Relaxed surfaces of Mg3Ni20Si6 (Fm-3m)

Miller indices refer to the conventional cell with roughly a = 11.1 Å. A slab's termination, or an adsorbate's site, needn't be the most stable one. Unless it was free, the lattice is the bulk crystal's, which may come from another functional.

A (111) slab (6 Mg, 40 Ni and 12 Si atoms), relaxed in RPBE:
58
Lattice="8.0231 0 0 -4.0116 6.9482 0 0 0 25.8691" pbc="T T F"
Ni -1.978 3.49 7.412
Ni 1.978 3.49 7.412
Ni 0 6.917 7.412
Ni 1.704 0.984 7.659
Ni 6.319 0.984 7.659
Si 0 2.456 7.7
Ni 4.012 4.98 7.659
Si -1.884 5.72 7.7
Si 1.884 5.72 7.7
Mg 4.012 2.316 8.37
Ni 0 4.632 8.565
Mg 0 0 9.644
Ni -1.321 2.456 9.683
Ni 1.321 2.456 9.683
Ni -2.545 4.576 9.683
Ni 2.545 4.576 9.683
Ni -1.224 6.864 9.683
Ni 1.224 6.864 9.683
Ni 4.012 2.316 10.812
Mg 0 4.632 11.237
Si 2.136 1.233 11.414
Si 5.887 1.233 11.414
Si 4.012 4.482 11.414
Ni 0 1.707 11.903
Ni -2.533 6.095 11.903
Ni 2.533 6.095 11.903
Ni 4.012 0.102 12.17
Ni 2.094 3.423 12.17
Ni 5.929 3.423 12.17
Ni 2.094 1.209 13.699
Ni 5.929 1.209 13.699
Ni 4.012 4.53 13.699
Ni 0 2.925 13.966
Ni -1.478 5.486 13.966
Ni 1.478 5.486 13.966
Si 4.012 0.15 14.456
Si 2.136 3.399 14.456
Si 5.887 3.399 14.456
Mg 0 0 14.633
Ni 4.012 2.316 15.057
Ni 2.545 0.056 16.186
Ni 5.478 0.056 16.186
Ni 1.321 2.176 16.186
Ni 6.702 2.176 16.186
Mg 0 4.632 16.225
Ni 2.787 4.716 16.186
Ni 5.236 4.716 16.186
Ni 0 0 17.304
Mg 4.012 2.316 17.499
Si 0 2.176 18.169
Ni -1.704 3.648 18.21
Ni 1.704 3.648 18.21
Si -2.127 5.86 18.169
Si 2.127 5.86 18.169
Ni 0 6.6 18.21
Ni 1.978 1.142 18.457
Ni 6.045 1.142 18.457
Ni 4.012 4.664 18.457

A (111) slab with H added as an adsorbate (1 H, 6 Mg, 40 Ni and 12 Si atoms), relaxed in RPBE with the first 40 atoms held:
59
Lattice="8.0231 0 0 -4.0116 6.9482 0 0 0 25.8691" pbc="T T F"
Ni -1.978 3.49 6.162
Ni 1.978 3.49 6.162
Ni 0 6.917 6.162
Ni 1.704 0.984 6.409
Ni 6.319 0.984 6.409
Ni 4.012 4.98 6.409
Si 0 2.456 6.45
Si -1.884 5.72 6.45
Si 1.884 5.72 6.45
Mg 4.012 2.316 7.12
Ni 0 4.632 7.315
Mg 0 0 8.394
Ni -1.321 2.456 8.433
Ni 1.321 2.456 8.433
Ni -2.545 4.576 8.433
Ni 2.545 4.576 8.433
Ni -1.224 6.864 8.433
Ni 1.224 6.864 8.433
Ni 4.012 2.316 9.562
Mg 0 4.632 9.987
Si 2.136 1.233 10.164
Si 5.887 1.233 10.164
Si 4.012 4.482 10.164
Ni 0 1.707 10.653
Ni -2.533 6.095 10.653
Ni 2.533 6.095 10.653
Ni 4.012 0.102 10.92
Ni 2.094 3.423 10.92
Ni 5.929 3.423 10.92
Ni 2.094 1.209 12.449
Ni 5.929 1.209 12.449
Ni 4.012 4.53 12.449
Ni 0 2.925 12.716
Ni -1.478 5.486 12.716
Ni 1.478 5.486 12.716
Si 4.012 0.15 13.206
Si 2.136 3.399 13.206
Si 5.887 3.399 13.206
Mg 0 0 13.383
Ni 4.012 2.316 13.807
Ni 2.509 0.056 14.898
Ni 5.486 0.071 14.931
Ni 1.324 2.189 14.943
Ni 6.7 2.19 14.944
Ni 2.782 4.735 14.929
Ni 5.229 4.723 14.922
Mg 0.001 4.656 14.992
Ni 0.014 0.041 16.058
Mg 4 2.336 16.266
Si 0.018 2.21 16.923
Si -2.12 5.884 16.877
Si 2.118 5.899 16.903
Ni -1.704 3.675 16.954
Ni 1.713 3.686 16.952
Ni -0.001 6.69 17.015
Ni 6.073 1.181 17.234
Ni 4.012 4.706 17.197
Ni 1.991 1.153 17.265
H 3.5 0.987 17.977

A (111) slab with H added as an adsorbate (1 H, 6 Mg, 40 Ni and 12 Si atoms), relaxed in RPBE with the first 40 atoms held:
59
Lattice="8.0231 0 0 -4.0116 6.9482 0 0 0 25.8691" pbc="T T F"
Ni -1.978 3.49 6.162
Ni 1.978 3.49 6.162
Ni 0 6.917 6.162
Ni 1.704 0.984 6.409
Ni 6.319 0.984 6.409
Ni 4.012 4.98 6.409
Si 0 2.456 6.45
Si -1.884 5.72 6.45
Si 1.884 5.72 6.45
Mg 4.012 2.316 7.12
Ni 0 4.632 7.315
Mg 0 0 8.394
Ni -1.321 2.456 8.433
Ni 1.321 2.456 8.433
Ni -2.545 4.576 8.433
Ni 2.545 4.576 8.433
Ni -1.224 6.864 8.433
Ni 1.224 6.864 8.433
Ni 4.012 2.316 9.562
Mg 0 4.632 9.987
Si 2.136 1.233 10.164
Si 5.887 1.233 10.164
Si 4.012 4.482 10.164
Ni 0 1.707 10.653
Ni -2.533 6.095 10.653
Ni 2.533 6.095 10.653
Ni 4.012 0.102 10.92
Ni 2.094 3.423 10.92
Ni 5.929 3.423 10.92
Ni 2.094 1.209 12.449
Ni 5.929 1.209 12.449
Ni 4.012 4.53 12.449
Ni 0 2.925 12.716
Ni -1.478 5.486 12.716
Ni 1.478 5.486 12.716
Si 4.012 0.15 13.206
Si 2.136 3.399 13.206
Si 5.887 3.399 13.206
Mg 0 0 13.383
Ni 4.012 2.316 13.807
Ni 2.53 0.048 14.93
Ni 6.719 2.134 14.901
Ni 1.307 2.167 14.93
Ni 5.207 4.752 14.901
Ni 5.458 0.05 14.959
Mg -0.02 4.62 14.967
Ni 2.772 4.702 14.959
Ni 3.959 6.918 16.083
Mg 3.949 2.28 16.229
Si -0.04 2.144 16.898
Si -2.175 5.842 16.898
Ni -1.748 3.623 16.962
Ni 1.64 3.644 16.952
Si 2.115 5.853 16.957
Ni -0.035 6.547 16.952
Ni 1.935 1.117 17.219
Ni 5.975 1.158 17.267
Ni 3.99 4.596 17.267
H 5.106 2.948 17.856

A (111) slab with H added as an adsorbate (1 H, 6 Mg, 40 Ni and 12 Si atoms), relaxed in RPBE with the first 40 atoms held:
59
Lattice="8.0231 0 0 -4.0116 6.9482 0 0 0 25.8691" pbc="T T F"
Ni -1.978 3.49 6.162
Ni 1.978 3.49 6.162
Ni 0 6.917 6.162
Ni 1.704 0.984 6.409
Ni 6.319 0.984 6.409
Ni 4.012 4.98 6.409
Si 0 2.456 6.45
Si -1.884 5.72 6.45
Si 1.884 5.72 6.45
Mg 4.012 2.316 7.12
Ni 0 4.632 7.315
Mg 0 0 8.394
Ni -1.321 2.456 8.433
Ni 1.321 2.456 8.433
Ni -2.545 4.576 8.433
Ni 2.545 4.576 8.433
Ni -1.224 6.864 8.433
Ni 1.224 6.864 8.433
Ni 4.012 2.316 9.562
Mg 0 4.632 9.987
Si 2.136 1.233 10.164
Si 5.887 1.233 10.164
Si 4.012 4.482 10.164
Ni 0 1.707 10.653
Ni -2.533 6.095 10.653
Ni 2.533 6.095 10.653
Ni 4.012 0.102 10.92
Ni 2.094 3.423 10.92
Ni 5.929 3.423 10.92
Ni 2.094 1.209 12.449
Ni 5.929 1.209 12.449
Ni 4.012 4.53 12.449
Ni 0 2.925 12.716
Ni -1.478 5.486 12.716
Ni 1.478 5.486 12.716
Si 4.012 0.15 13.206
Si 2.136 3.399 13.206
Si 5.887 3.399 13.206
Mg 0 0 13.383
Ni 4.012 2.316 13.807
Ni 2.531 0.042 14.911
Ni 5.474 0.066 14.943
Ni 1.302 2.17 14.911
Ni 6.702 2.183 14.934
Ni 2.794 4.707 14.943
Ni 5.241 4.713 14.934
Mg 0.018 4.643 15.021
Ni 0.033 0.019 16.047
Mg 4.013 2.317 16.268
Si 0.021 2.203 16.9
Si -2.093 5.865 16.9
Si 2.12 5.856 16.896
Ni -1.713 3.643 16.966
Ni 1.767 3.632 17.005
Ni 0.017 6.663 17.005
Ni 1.986 1.147 17.22
Ni 6.091 1.144 17.213
Ni 4.036 4.702 17.213
H 3.09 1.784 18.089
